Relaxed surfaces of CaBi4Si3O13 (P63)

Miller indices refer to the conventional cell with roughly a = 9.6 Å, c = 7.1 Å. A slab's termination, or an adsorbate's site, needn't be the most stable one. Unless it was free, the lattice is the bulk crystal's, which may come from another functional.

A (10-10) slab (16 Bi, 4 Ca, 52 O and 12 Si atoms), relaxed in r2SCAN with the first 41 atoms held:
84
Lattice="7.0715 0 0 0 9.6374 0 0 0 31.5724" pbc="T T F"
O 3.947 0.87 12.156
O 5.285 3.219 12.204
Ca 0.012 4.819 12.164
Bi 3.695 4.819 12.164
O 6.48 0.772 12.27
Si 1.683 7.555 12.557
O 1.649 3.151 12.717
Si 5.219 1.708 12.773
O 1.649 6.131 13.332
O 5.285 5.653 13.53
O 1.749 8.803 13.581
O 5.185 8.325 13.778
Si 1.683 3.11 14.338
O 5.185 1.668 14.394
Si 5.219 6.901 14.554
O 2.944 4.047 14.84
Bi 0.159 0 14.946
Ca 3.548 0 14.946
O 1.749 1.6 14.907
O 0.411 3.949 14.955
O 3.947 6.786 15.588
O 6.48 6.934 15.616
Bi 1.903 5.819 15.716
Bi 5.439 3.576 15.856
O 1.749 8.872 16.352
O 5.185 9.282 16.667
O 6.48 1.931 16.953
O 3.947 1.982 17.095
Si 5.219 1.028 17.512
Bi 5.439 7.061 17.588
O 2.295 4.819 17.728
O 5.83 4.819 17.728
Bi 1.903 2.576 17.868
Si 1.683 8.609 17.944
O 0.411 7.656 18.362
O 2.944 7.706 18.504
O 1.649 0.355 18.79
O 5.285 0.766 19.105
Bi 1.903 6.061 19.601
Bi 5.439 3.819 19.741
O 0.411 2.852 19.869
O 5.344 4.647 7.955
Bi 4.304 9.142 8.144
O 1.987 4.917 8.233
O 4.144 7.051 8.738
O 6.678 6.88 8.809
Si 5.373 5.972 8.896
O 2.682 0.01 9.322
Bi 5.411 3.071 9.386
Bi 1.693 6.927 9.384
O 5.61 0.24 9.506
Si 1.77 3.994 9.501
O 0.48 3.01 9.703
O 2.995 2.998 10.037
O 5.275 5.175 10.408
O 1.649 5.159 10.678
Bi 2.063 1.218 11.034
Bi 5.44 8.636 11.441
O 0.397 7.617 11.533
O 3.002 7.447 11.58
O 2.917 2.815 19.957
O 6.497 5.663 20.345
Ca 7.056 9.635 20.448
O 5.32 8.066 20.704
O 3.976 5.723 20.79
Bi 3.751 9.608 20.785
Si 1.621 2.793 20.939
O 1.467 7.863 21.063
Si 5.372 6.529 21.162
O 1.534 1.371 21.745
O 5.315 1.042 21.845
O 1.607 4.025 22.009
O 5.709 3.659 22.163
Si 1.748 7.899 22.668
O 5.628 6.283 22.769
Ca 3.615 4.78 22.896
O 3.09 8.822 22.88
Si 5.347 2.212 22.971
O 1.819 6.372 23.266
Bi 0.101 4.886 23.353
O 0.576 8.804 23.392
O 3.922 2.586 23.631
Bi 1.515 0.985 23.849
O 6.667 2.06 23.942

A (10-10) slab (16 Bi, 4 Ca, 52 O and 12 Si atoms), relaxed in r2SCAN:
84
Lattice="7.0715 0 0 0 9.6374 0 0 0 34.4654" pbc="T T F"
O 2.528 5.419 8.071
O 1.278 2.779 8.387
O 2.208 9.205 8.83
Si 2.06 4.099 8.917
Bi 1.531 7.11 9.112
O 3.33 3.311 9.687
Bi 1.944 1.309 9.908
O 1.293 4.866 10.178
O 2.741 7.334 10.94
Bi 5.221 8.528 11.093
O 3.974 0.724 11.416
O 0.16 7.272 11.39
Bi 3.531 4.494 11.507
O 6.462 0.578 11.747
O 5.334 3.121 11.683
Ca 0.019 4.679 12.027
Si 5.189 1.584 12.147
Si 1.612 7.344 12.162
O 2.122 3.125 12.359
O 1.819 5.959 13
O 1.739 8.622 13.142
O 5.242 5.457 13.155
O 4.892 8.126 13.153
O 5.037 1.514 13.767
Si 1.752 3.003 13.941
Si 5.125 6.763 14.052
O 0.312 3.724 14.174
O 1.743 1.466 14.414
Bi 0.191 9.545 14.418
Ca 3.503 9.559 14.476
O 2.794 3.888 14.84
O 6.416 7.026 15.042
Bi 5.416 3.458 15.224
O 3.907 6.703 15.162
Bi 1.935 5.805 15.381
O 1.732 8.823 15.866
O 5.115 9.198 16.205
O 6.464 1.824 16.37
O 3.92 1.918 16.593
Si 5.199 0.972 16.991
O 5.945 4.737 17.015
Bi 5.481 7.019 17.088
Bi 1.945 2.619 17.378
O 2.41 4.9 17.45
Si 1.664 8.665 17.474
O 0.384 7.72 17.872
O 2.928 7.814 18.095
O 1.579 0.44 18.26
O 5.268 0.814 18.599
Bi 5.471 3.832 19.085
Bi 1.88 6.18 19.241
O 0.372 2.935 19.304
O 2.88 2.611 19.424
O 6.33 5.749 19.626
Bi 3.726 0.093 20.048
Ca 7.039 0.078 19.99
O 5.278 8.172 20.051
O 3.848 5.914 20.292
Si 1.59 2.875 20.414
Si 5.288 6.635 20.524
O 1.501 8.123 20.698
O 5.275 1.015 21.323
O 1.357 1.512 21.312
O 1.707 4.18 21.31
O 5.355 3.679 21.465
O 5.658 6.512 22.107
Si 5.147 2.294 22.303
Si 1.653 8.054 22.318
Ca 3.555 4.959 22.439
O 2.926 9.06 22.718
O 1.798 6.517 22.782
Bi 7.067 5.143 22.959
O 0.438 8.913 23.049
O 3.695 2.366 23.076
Bi 1.685 1.109 23.373
O 6.276 2.304 23.526
O 4.829 4.771 24.287
Bi 5.48 8.328 24.558
O 6.866 6.327 24.778
Bi 5.067 2.527 25.353
Si 5.596 5.538 25.549
O 5.744 0.433 25.636
O 4.814 6.858 26.078
O 6.063 4.218 26.394

A (10-11) slab (16 Bi, 4 Ca, 52 O and 12 Si atoms), relaxed in r2SCAN with the first 38 atoms held:
84
Lattice="9.6374 0 0 4.8187 10.9392 0 0 0 26.7807" pbc="T T F"
Si 6.901 5.033 11.437
O 9.993 10.529 11.371
O 11.305 4.89 11.515
O 7.522 1.229 11.679
O 6.934 6.659 11.713
Bi 4.819 2.225 11.819
O 8.325 4.42 11.913
Si 8.609 9.906 11.943
O 10.507 2.382 12.017
O 5.653 4.296 12.15
Bi 12.213 9.991 12.16
O 2.887 0.209 12.543
O 4.819 10.137 12.55
Si 1.708 3.675 12.588
Bi 9.637 6.634 12.718
O 3.949 6.803 12.905
O 3.219 3.284 13.007
O 8.872 8.734 13.023
Bi 8.637 2.766 13.648
Bi 5.819 8.349 13.552
O 5.584 2.181 13.941
O 10.41 4.106 13.875
O 11.237 7.631 13.957
O 11.619 10.722 14.219
Si 12.748 7.154 14.275
Ca 4.819 4.416 14.405
O 8.803 6.62 14.815
Si 5.847 0.923 14.92
O 6.131 6.365 14.899
O 4.047 8.353 14.912
Bi 2.243 1.123 15.039
O 7.67 4.184 15.124
O 9.637 1.483 15.247
O 6.786 9.572 15.194
O 3.151 5.896 15.296
Ca 9.637 8.824 15.304
O 4.463 0.256 15.441
Si 7.555 5.796 15.426
O 4.248 2.013 7.784
Bi 5.826 3.531 8.299
O 1.801 3.196 8.591
O 9.938 8.674 8.787
Si 3.183 2.557 8.912
O 11.541 6.403 8.925
Ca 9.997 10.791 9.04
O 6.477 1.861 9.371
Si 10.524 7.466 9.631
O 9.173 1.87 9.666
O 4.236 3.673 9.682
Bi 7.064 7.545 9.682
Ca 9.902 4.233 9.773
O 6.847 4.9 9.792
O 4.989 7.798 9.92
O 12.428 10.5 9.868
O 3.135 1.343 10.049
Si 7.809 1.156 10.054
O 9.258 6.605 10.273
Bi 3.473 6.364 10.478
O 7.597 9.375 10.763
Bi 1.21 0.494 10.87
O 11.43 7.817 11.029
Bi 13.199 10.571 15.831
O 2.869 2.995 16.093
O 6.72 1.297 16.282
Bi 10.891 4.742 16.36
O 5.196 4.166 16.701
Si 6.818 9.482 16.817
O 11.236 9.482 16.89
Bi 4.557 6.745 17.042
O 7.535 5.815 17.098
O 2.374 0.122 17.234
Si 3.838 3.523 17.327
Bi 7.454 3.479 17.295
O 10.377 6.97 17.321
O 8.228 8.735 17.265
O 5.544 8.807 17.466
O 9.48 3.756 17.651
Bi 4.534 0.253 17.767
O 2.948 4.754 17.908
Si 11.281 8.258 17.977
O 12.765 7.77 18.237
O 4.262 2.271 18.274
Bi 8.709 7.163 18.595
O 10.28 8.604 19.216

A (11-21) slab (24 Bi, 6 Ca, 78 O and 18 Si atoms), relaxed in r2SCAN with the first 50 atoms held:
126
Lattice="11.9534 0 0 0.2983 11.9497 0 0 0 26.9887" pbc="T T F"
O 8.758 2.401 11.314
Bi 1.409 4.186 11.377
Ca 8.075 0.104 11.476
O 11.422 5.623 11.492
Bi 4.503 7.007 11.515
Bi 4.024 1.309 11.577
Bi 0.392 8.155 11.559
Bi 7.117 4.131 11.715
O 6.637 10.415 11.786
O 1.633 0.708 12.055
O 8.806 5.599 12.067
O 10.687 11.906 12.105
O 6.012 1.99 12.42
Si 10.327 5.637 12.688
Bi 8.403 8 12.679
O 5.541 5.404 12.762
O 4.932 8.685 12.973
Si 5.592 10.19 12.997
O 4.424 11.315 13.011
O 1.951 7.767 13.144
O 11.997 9.778 13.088
O 2.139 5.076 13.327
O 9.311 9.967 13.339
Si 10.74 10.777 13.267
O 10.344 7.138 13.371
O 3.211 2.048 13.522
Ca 2.397 10.11 13.468
Si 1.71 1.366 13.559
Bi 10.254 2.229 13.55
O 7.986 0.788 13.777
Si 6.858 1.952 13.829
O 0.532 2.441 13.813
O 7.63 3.408 13.766
O 10.578 4.452 13.756
Si 2.123 6.505 14.138
Bi 4.307 4.397 14.395
O 6.311 10.19 14.48
O 1.723 0.198 14.683
O 10.731 11.549 14.724
O 7.633 7.444 14.753
O 3.597 6.46 14.875
O 5.891 1.804 15.115
O 0.988 6.481 15.296
Bi 5.593 8.266 15.359
Bi 4.277 0.286 15.541
Ca 0.305 4.184 15.459
O 3.652 9.703 15.474
Bi 8.686 11.087 15.497
Bi 8.207 5.39 15.559
Bi 11.301 8.211 15.697
O 7.297 1.672 7.539
Bi 12.083 9.013 7.787
Bi 2.932 0.251 7.945
Bi 7.946 3.732 7.859
O 2.764 5.833 8.102
O 4.612 1.583 8.242
O 9.982 8.253 8.182
O 6.7 8 8.313
O 2.109 9.781 8.5
Si 6.189 1.581 8.729
Bi 4.151 4.256 8.668
O 0.476 7.221 8.794
O 1.515 1.32 8.877
O 9.639 3.63 9.132
O 7.91 5.712 9.132
Si 1.541 6.004 9.113
O 6.396 3.193 9.275
O 0.636 4.678 9.279
Si 6.693 6.77 9.332
O 10.047 0.971 9.435
O 5.3 5.874 9.527
Ca 10.287 5.966 9.477
Si 9.798 9.084 9.57
Bi 6.393 9.822 9.563
O 11.302 9.866 9.587
O 8.575 10.091 9.838
O 3.753 11.266 9.794
O 6.395 0.51 9.887
Si 3 9.783 9.878
O 4.237 8.745 9.995
Si 9.937 2.392 10.181
Bi 0.045 0.367 10.319
O 3.523 3.615 10.574
O 2.073 6.276 10.665
O 6.616 7.533 10.828
O 9.876 7.994 10.785
O 11.352 2.474 11.036
O 2.026 9.649 11.165
O 10.557 2.565 15.794
O 5.837 4.9 16.023
O 1.049 9.768 15.989
O 2.571 4.214 16.182
O 10.281 6.083 16.343
Bi 0.329 0.03 16.554
O 9.436 8.927 16.711
Si 2.552 9.784 16.671
O 3.894 2.062 16.99
Si 9.528 2.457 17.024
O 8.328 3.51 16.976
O 8.778 0.951 17.074
O 6.147 11.918 17.161
Ca 6.234 2.454 17.342
Si 2.69 3.05 17.344
Bi 2.435 6.336 17.284
O 2.58 11.267 17.346
O 1.184 2.281 17.355
O 7.312 6.353 17.433
O 6.302 9.207 17.37
Si 5.874 5.463 17.599
O 12.057 7.429 17.617
O 2.818 8.554 17.695
Si 10.969 6.22 17.83
O 4.674 6.56 17.859
O 11.904 4.87 17.987
Si 6.473 10.685 18.173
O 11.241 11.157 18.207
Bi 8.418 8.091 18.326
O 10.378 2.364 18.438
O 8.098 10.707 18.488
O 5.882 4.245 18.586
O 2.53 3.853 18.757
Bi 9.386 0.143 19.028
O 9.896 6.581 18.952
Ca 4.654 8.596 18.955
Bi 0.402 3.191 19.129
O 5.574 10.475 19.467

A (10-12) slab (32 Bi, 8 Ca, 104 O and 24 Si atoms), relaxed in r2SCAN with the first 85 atoms held:
168
Lattice="9.6374 0 0 0 18.1285 0 0 0 30.083" pbc="T T F"
O 8.865 15.238 11.804
O 6.8 17.706 11.848
Bi 8.637 2.595 12.19
Bi 6.061 11.531 12.244
O 5.584 1.95 12.296
O 0.355 10.685 12.327
Ca 4.819 15.572 12.318
O 1.967 16.318 12.435
Bi 0 6.565 12.454
O 3.949 6.671 12.682
Si 8.609 9.92 12.687
O 0.772 3.808 12.806
Si 5.847 0.458 12.856
Bi 2.576 9.936 12.92
Bi 2.243 0.613 13.029
O 2.704 12.158 13.109
O 4.463 17.795 13.155
O 0 0.895 13.335
O 4.819 9.959 13.335
Ca 4.819 3.946 13.404
O 8.872 8.479 13.37
Bi 0 13.067 13.539
O 7.706 10.926 13.63
Bi 8.395 17.147 13.705
Bi 5.819 7.954 13.759
O 5.689 13.158 13.774
O 1.6 7.148 13.934
O 7.67 3.51 14.021
O 6.486 15.701 14.041
Si 2.082 15.862 14.01
Si 3.11 6.598 14.094
O 6.75 0.434 14.235
O 3.506 15.135 14.281
O 6.131 5.66 14.455
O 8.803 5.927 14.451
O 0.834 14.945 14.471
O 2.837 2.123 14.609
O 3.151 5.093 14.695
Si 6.527 14.222 14.705
Si 7.555 4.959 14.789
O 2.115 17.331 14.757
O 8.037 13.724 14.988
O 4.047 7.553 15.059
O 1.982 10.021 15.103
Bi 3.819 13.039 15.445
Bi 1.243 3.846 15.5
O 5.174 3 15.582
Ca 0 7.886 15.574
O 0.766 12.393 15.552
O 6.786 8.633 15.691
Bi 4.819 17.008 15.709
Si 3.791 2.235 15.943
O 8.767 17.114 15.938
Si 1.028 10.901 16.112
O 5.591 14.251 16.062
Bi 7.395 2.251 16.176
Bi 7.061 11.057 16.285
O 7.522 4.473 16.364
O 9.282 10.109 16.41
O 4.053 0.794 16.625
O 0 2.274 16.591
O 4.819 11.339 16.591
Ca 0 14.389 16.659
Bi 4.819 5.382 16.794
O 2.887 3.241 16.886
Bi 1 0.269 17.015
O 0.87 5.473 17.03
Bi 3.576 9.462 16.96
O 6.419 17.592 17.189
O 1.668 8.016 17.297
Si 6.901 8.177 17.266
O 2.852 13.954 17.277
Si 7.929 17.042 17.35
O 8.325 7.45 17.537
O 1.931 10.878 17.491
O 5.653 7.26 17.726
O 1.313 16.103 17.711
O 3.984 16.371 17.707
O 7.656 12.566 17.865
Si 1.708 6.537 17.96
O 6.934 9.646 18.012
Si 2.736 15.402 18.044
O 7.97 15.537 17.951
O 3.219 6.039 18.243
O 8.865 17.997 18.315
O 8.019 0.897 7.883
O 2.619 17.341 8.242
O 6.305 3.13 8.296
Si 7.724 2.401 8.508
O 9.062 3.257 8.474
O 1.767 7.236 8.767
Bi 1.124 0.971 9.079
Ca 9.559 5.344 9.125
O 5.094 0.223 9.166
O 0.487 9.693 9.205
O 7.034 6.017 9.307
O 8.916 14.246 9.449
Bi 4.826 14.322 9.376
Si 3.681 17.601 9.406
Bi 7.28 17.782 9.493
Si 0.953 8.271 9.724
Bi 6.984 8.189 9.813
O 7.336 1.752 10.105
Bi 5.135 2.628 10.126
O 4.098 16.096 10.103
O 9.562 17.664 10.097
O 4.925 8.364 10.237
Ca 0.298 11.566 10.167
Bi 3.457 6.819 10.31
O 9.257 7.448 10.266
Bi 0.917 15.682 10.45
O 2.8 0.349 10.48
O 1.613 5.006 10.62
O 6.457 14.72 10.603
O 2.69 11.254 10.738
O 0.936 2.351 10.814
Si 6.974 5.458 10.832
Si 8.038 14.217 10.79
O 1.96 8.217 11.098
O 5.733 4.484 11.193
O 8.38 4.711 11.186
O 4.034 13.579 11.174
O 1.356 13.484 11.317
O 7.557 9.86 11.421
Si 1.752 3.653 11.482
Si 2.711 12.628 11.536
O 7.992 12.761 11.508
O 6.986 6.874 11.709
O 3.238 3.248 11.882
O 6.915 2.404 18.482
Bi 8.742 5.26 18.472
Bi 6.149 14.236 18.639
Ca 4.846 0.28 18.803
O 0.362 13.384 18.784
O 2.025 1.047 18.929
O 5.616 4.797 18.922
Bi 0.155 9.32 18.886
O 4.241 9.446 19.22
Bi 2.461 12.634 19.162
Si 8.615 12.607 19.209
O 0.018 3.458 19.331
O 0.754 6.544 19.289
O 4.786 12.555 19.409
O 4.473 2.463 19.498
Bi 2.274 3.209 19.456
Si 5.855 3.286 19.466
O 2.76 14.879 19.625
Ca 4.697 6.777 19.78
O 8.956 11.141 19.758
Bi 9.486 16.012 19.95
Bi 5.685 10.833 20.127
O 7.671 13.571 20.13
Bi 8.247 1.856 20.185
O 1.778 9.817 20.187
O 5.555 15.945 20.249
O 6.58 0.251 20.348
Si 2.03 0.535 20.529
Si 3.257 9.347 20.652
O 3.439 17.835 20.673
O 6.795 3.305 20.801
O 0.83 17.656 20.875
O 1.962 1.982 21.232
O 3.482 7.875 21.171
Si 6.532 17.003 21.181
O 4.026 10.569 21.441
O 8.003 16.396 21.359
Bi 3.91 16.041 21.617
O 5.582 16.984 22.506

A (0001) slab (16 Bi, 4 Ca, 52 O and 12 Si atoms), relaxed in r2SCAN with the first 34 atoms held:
84
Lattice="9.6374 0 0 -4.8187 8.3462 0 0 0 29.016" pbc="T T F"
O -1.313 4.396 12.536
O 1.668 5.011 12.536
O -0.355 7.285 12.536
O 5.584 1.377 12.636
O 3.219 2.822 12.636
Si 1.708 3.391 12.57
O 5.653 4.148 12.636
Si -2.736 5.171 12.57
Si 1.028 8.13 12.57
Bi -1 2.012 12.79
Bi 3.576 6.474 12.79
Bi -2.576 8.206 12.79
O 0 0 13.182
O 0.772 2.888 13.831
O -2.704 6.233 13.831
O 1.931 7.571 13.831
Ca 4.819 2.782 14.435
Bi 0 5.564 14.581
O 2.837 0.633 14.834
O 7.67 2.14 14.834
O 3.949 5.573 14.834
Si 3.791 0.216 16.105
O 5.174 1.061 16.072
Si 7.555 3.175 16.105
O 3.151 3.335 16.072
O 6.131 3.95 16.072
Si 3.11 4.955 16.105
O -0.834 4.198 16.172
O 1.6 5.524 16.172
O -0.766 6.97 16.172
Bi 7.395 0.14 16.326
Bi 1.243 1.872 16.326
Bi 5.819 6.334 16.326
O 0 0 16.717
Bi 0 5.564 7.79
O 2.719 0.563 7.909
O 7.79 2.073 7.909
O 3.947 5.71 7.909
Si 3.755 0.242 9.096
Si 7.55 3.131 9.096
O -0.814 4.213 9.122
Si 3.151 4.973 9.096
O 1.577 5.535 9.122
O -0.763 6.945 9.122
Bi 7.444 0.249 9.211
Bi 1.312 1.775 9.211
Bi 5.699 6.322 9.211
O 5.18 0.978 9.256
O 3.075 3.371 9.256
O 6.201 3.997 9.256
O 0 0 9.684
O 2.851 0.735 10.408
O 7.575 2.102 10.408
O 4.03 5.509 10.408
Bi 4.819 2.782 10.879
Ca 0 5.564 11.002
O 0.822 2.76 11.335
O -2.839 6.255 11.335
O 2.018 7.678 11.335
O 2.915 0.785 17.411
O 7.5 2.132 17.411
O 4.041 5.429 17.411
Bi 4.819 2.782 17.897
Ca 0 5.564 17.999
O 0.784 2.725 18.433
O -2.851 6.305 18.433
O 2.067 7.662 18.433
O -1.38 4.353 19.458
O 1.739 4.975 19.458
O -0.359 7.365 19.458
O 0 0 19.693
O 5.634 1.382 19.715
Bi -0.883 2.074 19.732
O 3.198 2.776 19.715
Si 1.689 3.392 19.696
O 5.624 4.188 19.715
Si -2.725 5.188 19.696
Bi 3.464 6.545 19.732
Bi -2.581 8.074 19.732
Si 1.037 8.113 19.696
O 0.816 2.784 20.927
O -2.816 6.248 20.927
O 2 7.661 20.927
Ca 4.819 2.782 21.123

A (11-22) slab (32 Bi, 8 Ca, 104 O and 24 Si atoms), relaxed in r2SCAN with the first 79 atoms held:
168
Lattice="11.9534 0 0 0 16.6924 0 0 0 28.9004" pbc="T T F"
Bi 1.887 2.782 11.844
Si 4.468 5.171 11.841
Bi 7.864 5.564 11.844
Bi 4.727 8.206 11.924
Si 4.166 11.737 12.062
O 4.114 13.358 12.059
O 10.095 5.524 12.18
O 9.804 12.296 12.269
O 11.839 0.775 12.382
Bi 9.898 1.872 12.516
O 11.691 10.459 12.49
Si 3.618 16.476 12.465
O 3.501 4.148 12.633
O 7.312 13.919 12.562
O 3.446 1.377 12.674
Bi 9.702 14.68 12.659
O 5.24 6.233 12.838
O 9.032 9.408 12.836
O 5.092 15.917 12.947
O 6.427 2.14 13.211
O 6.416 8.98 13.22
O 2.483 15.631 13.256
O 9.128 0 13.566
O 8.132 4.198 13.62
O 8.188 6.97 13.58
O 3.151 8.346 13.566
O 4.157 11.234 13.633
O 11.703 7.713 13.726
Si 7.937 8.562 13.681
O 11.691 14.552 13.735
Bi 2.113 10.358 13.842
O 1.711 12.742 13.822
Bi 1.917 6.474 13.986
O 7.401 11.681 14.032
O 1.538 2.822 14.073
Si 7.388 13.302 14.084
Si 7.087 3.175 14.305
O 10.806 2.774 14.384
O 8.889 13.804 14.546
Bi 7.088 0.14 14.577
Ca 3.892 2.782 14.577
Ca 9.869 5.564 14.577
Bi 9.956 11.128 14.695
Si 0.583 13.518 14.692
Bi 3.979 13.91 14.695
Bi 0.842 16.552 14.775
Si 0.281 3.391 14.913
O 0.229 5.011 14.91
O 6.21 13.871 15.031
O 5.919 3.95 15.12
O 7.954 9.122 15.232
O 7.806 2.113 15.341
Si 11.686 8.13 15.316
O 3.427 5.573 15.413
Bi 6.013 10.218 15.366
Bi 5.817 6.334 15.51
O 11.514 9.723 15.524
O 11.569 12.494 15.484
O 5.147 1.061 15.686
O 1.355 14.58 15.689
O 1.207 7.571 15.798
O 2.531 0.633 16.071
O 10.551 7.285 16.107
O 2.542 10.487 16.062
O 11.219 0 16.417
O 5.243 8.346 16.417
O 4.303 15.316 16.43
Si 4.052 0.216 16.532
O 0.272 2.888 16.484
O 4.247 12.545 16.471
O 7.806 6.206 16.585
O 7.817 16.059 16.577
Bi 10.181 2.012 16.693
O 9.779 4.396 16.673
Bi 9.986 14.82 16.836
O 3.516 3.335 16.883
Si 3.503 4.955 16.934
O 9.607 11.168 16.924
Si 3.202 11.521 17.156
O 2.057 2.145 7.768
O 3.85 4.347 8.166
O 7.316 7.098 8.159
O 9.59 3.004 8.38
Bi 9.383 6.198 8.416
Si 2.866 3.242 8.706
O 6.797 2.764 8.768
Ca 5.821 5.119 8.795
Bi 2.72 0.372 8.907
Ca 11.595 2.576 9.088
Si 8.294 3.19 9.258
O 8.146 4.861 9.424
Si 7.393 7.971 9.562
O 3.631 2.087 9.722
O 1.699 3.853 9.69
O 11.187 5.484 9.721
O 7.276 9.523 9.65
Bi 1.619 6.372 9.881
O 0.987 0.804 10.005
O 8.938 7.417 10.077
O 10.361 0.796 10.427
O 10.205 10.433 10.445
O 6.368 7.194 10.607
O 1.013 8.148 10.715
O 0.08 12.49 10.734
Bi 6.132 1.919 10.779
O 6.882 16.588 10.841
Si 11.726 0.064 10.895
O 8.216 2.743 10.862
O 3.592 16.054 10.869
O 5.593 4.415 10.982
O 3.553 6.267 11.002
O 11.882 15.197 11.003
Bi 5.803 14.833 11.119
O 11.338 3.328 11.341
Si 11.293 4.954 11.269
Ca 7.768 10.856 11.306
O 5.479 11.184 11.357
Si 10.995 11.521 11.382
Bi 10.967 8.625 11.478
Ca 1.626 13.681 11.559
O 0.838 5.445 11.773
O 2.682 11.11 11.752
Bi 3.131 8.51 17.107
Bi 6.193 2.988 17.311
Ca 11.946 11.027 17.283
Ca 5.978 13.871 17.294
O 5.022 5.371 17.392
Bi 0.115 5.825 17.414
Bi 8.73 8.102 17.51
O 6.94 11.234 17.451
Si 8.666 5.181 17.579
O 2.267 5.499 17.812
Bi 2 1.911 17.898
Si 8.456 11.697 17.897
O 8.403 13.358 18.006
O 4.06 0.732 18.114
O 2.044 12.196 18.093
Bi 1.772 14.824 18.088
Si 7.718 16.58 18.115
O 4.023 10.452 18.155
O 7.587 1.443 18.314
O 7.674 4.127 18.257
O 11.544 14.074 18.358
O 9.413 6.266 18.533
O 1.322 9.517 18.527
O 1.336 0.046 18.735
O 9.033 15.824 18.811
O 10.645 9.141 18.907
O 6.478 15.756 18.856
O 7.119 8.62 18.959
O 0.427 7.083 19.115
Bi 6.139 10.353 19.313
O 3.938 14.644 19.343
Si 0.251 8.633 19.383
O 8.51 11.255 19.48
O 6.047 12.969 19.496
O 11.413 11.699 19.58
Si 11.492 13.34 19.826
Bi 8.193 14.141 20.049
Bi 4.846 16.426 20.045
Bi 2.031 11.521 20.184
O 1.066 13.496 20.39
Si 4.811 13.592 20.353
Bi 10.23 10.26 20.638
O 10.221 13.743 20.707
O 0.21 9.232 20.909
O 3.854 12.407 20.862
O 5.415 14.724 21.359

A (0001) slab (32 Bi, 8 Ca, 104 O and 24 Si atoms), relaxed in r2SCAN with the first 68 atoms held:
168
Lattice="9.6374 0 0 0 16.6924 0 0 0 29.3098" pbc="T T F"
Si 1.708 3.391 12.717
O 8.325 4.396 12.683
O 1.668 5.011 12.683
Si 6.901 5.171 12.717
O 9.282 7.285 12.683
Si 1.028 8.13 12.717
Si 6.527 11.737 12.717
O 3.506 12.742 12.683
O 6.486 13.358 12.683
Si 2.082 13.518 12.717
O 4.463 15.631 12.683
Si 5.847 16.476 12.717
O 5.584 1.377 12.783
O 3.219 2.822 12.783
O 5.653 4.148 12.783
O 0.766 9.723 12.783
O 8.037 11.168 12.783
O 0.834 12.494 12.783
Bi 8.637 2.012 12.937
Bi 3.576 6.474 12.937
Bi 7.061 8.206 12.937
Bi 3.819 10.358 12.937
Bi 8.395 14.82 12.937
Bi 2.243 16.552 12.937
O 0 0 13.328
O 4.819 8.346 13.328
O 0.772 2.888 13.978
O 6.934 6.233 13.978
O 1.931 7.571 13.978
O 5.591 11.234 13.978
O 2.115 14.58 13.978
O 6.75 15.917 13.978
Ca 4.819 2.782 14.581
Ca 0 11.128 14.581
Bi 0 5.564 14.728
Bi 4.819 13.91 14.728
O 2.837 0.633 14.98
O 7.67 2.14 14.98
O 3.949 5.573 14.98
O 7.656 8.98 14.98
O 2.852 10.487 14.98
O 8.767 13.919 14.98
O 5.174 1.061 16.219
O 3.151 3.335 16.219
O 6.131 3.95 16.219
O 0.355 9.408 16.219
O 7.97 11.681 16.219
O 1.313 12.296 16.219
Si 3.791 0.216 16.252
Si 7.555 3.175 16.252
O 8.803 4.198 16.319
Si 3.11 4.955 16.252
O 1.6 5.524 16.319
O 8.872 6.97 16.319
Si 8.609 8.562 16.252
Si 2.736 11.521 16.252
O 3.984 12.545 16.319
Si 7.929 13.302 16.252
O 6.419 13.871 16.319
O 4.053 15.316 16.319
Bi 7.395 0.14 16.473
Bi 1.243 1.872 16.473
Bi 5.819 6.334 16.473
Bi 2.576 8.486 16.473
Bi 6.061 10.218 16.473
Bi 1 14.68 16.473
O 0 0 16.864
O 4.819 8.346 16.864
O 3.347 1.035 7.777
Ca 4.915 2.824 7.869
Bi 4.806 13.832 7.895
O 4.264 5.048 8.009
O 7.348 2.06 8.082
O 2.944 10.454 8.073
O 8.758 14.073 8.076
O 7.469 8.944 8.168
Si 3.789 0.32 9.137
O 4.064 15.365 9.066
Si 3.242 5.013 9.272
O 1.913 5.875 9.269
Bi 6.058 10.092 9.34
Si 2.691 11.473 9.277
O 3.923 12.622 9.313
Si 7.957 13.349 9.27
O 6.368 13.879 9.263
Bi 7.384 0.145 9.377
Bi 1.204 1.994 9.377
Si 7.705 3.031 9.355
O 9.124 3.754 9.373
Bi 5.976 6.308 9.408
Bi 2.58 8.507 9.364
Si 8.443 8.459 9.38
O 1.327 12.338 9.438
Bi 0.849 14.72 9.366
O 8.441 6.871 9.509
O 7.901 11.759 9.463
O 5.179 1.038 9.6
O 3.026 3.381 9.557
O 6.393 3.977 9.57
O 0.281 9.149 9.556
O 9.559 0.043 9.681
O 4.842 8.297 9.783
O 2.673 0.563 10.314
O 7.649 1.913 10.608
O 4.215 5.454 10.567
O 2.727 10.454 10.592
O 8.8 13.982 10.572
Ca 0.16 5.566 10.652
O 7.577 9.187 10.656
Bi 9.606 11.031 10.938
Ca 4.805 13.91 11.119
Bi 4.826 2.884 11.159
O 0.873 2.619 11.522
O 2.105 7.713 11.541
O 5.58 11.135 11.523
O 1.984 14.635 11.514
O 6.835 15.978 11.509
O 6.667 6.307 11.563
O 2.862 0.703 17.568
O 7.626 2.139 17.596
O 3.971 5.537 17.59
O 7.741 9.102 17.588
O 2.69 10.505 17.584
O 8.88 13.628 17.6
Bi 9.58 11.301 17.927
Ca 9.587 5.6 17.975
Ca 4.835 13.959 18.117
Bi 4.815 2.773 18.393
O 6.922 6.388 18.603
O 5.598 11.074 18.588
O 2.028 14.624 18.563
O 6.84 15.881 18.593
O 0.718 2.588 18.692
O 2.198 7.776 18.83
O 1.559 4.937 19.647
O 3.478 12.702 19.646
O 4.414 15.796 19.629
O 5.837 1.396 19.738
O 5.694 4.295 19.739
O 6.507 13.316 19.661
O 9.459 0.019 19.818
Bi 8.519 1.915 19.751
O 3.152 2.757 19.827
O 8.379 4.559 19.843
Bi 3.682 6.439 19.774
Bi 7.026 8.205 19.848
O 4.887 8.255 19.849
Bi 3.87 10.512 19.812
O 0.862 12.493 19.826
Si 2.108 13.538 19.845
Bi 2.294 16.436 19.807
Si 5.856 16.48 19.843
Si 1.654 3.286 19.858
Si 6.914 5.305 19.881
O 9.447 7.157 19.883
O 8.009 11.143 19.857
Si 6.488 11.728 19.868
Bi 8.212 14.854 19.97
Si 1.197 8.004 20.141
O 0.938 9.54 20.475
O 6.903 6.351 21.123
O 5.611 11.08 21.071
O 1.996 14.607 21.052
O 6.777 15.989 21.091
O 0.76 3.122 21.213
Bi 0.184 5.383 21.304
O 1.975 7.122 21.289
Ca 9.604 11.213 21.309
